Relaxed crystal structures

La5Cu5O13 (P4/m), relaxed in r2SCAN+U:
{"group": "P4/m", "cell": {"a": 8.517, "c": 3.876}, "sites": [["La", "1d", 0.5, 0.5, 0.5], ["La", "4k", 0.1358, 0.2779, 0.5], ["Cu", "1a", 0, 0, 0], ["Cu", "4j", 0.4198, 0.1686, 0], ["O", "1b", 0, 0, 0.5], ["O", "4j", 0.2909, 0.3937, 0], ["O", "4j", 0.2302, 0.0466, 0], ["O", "4k", 0.4219, 0.1713, 0.5]]}
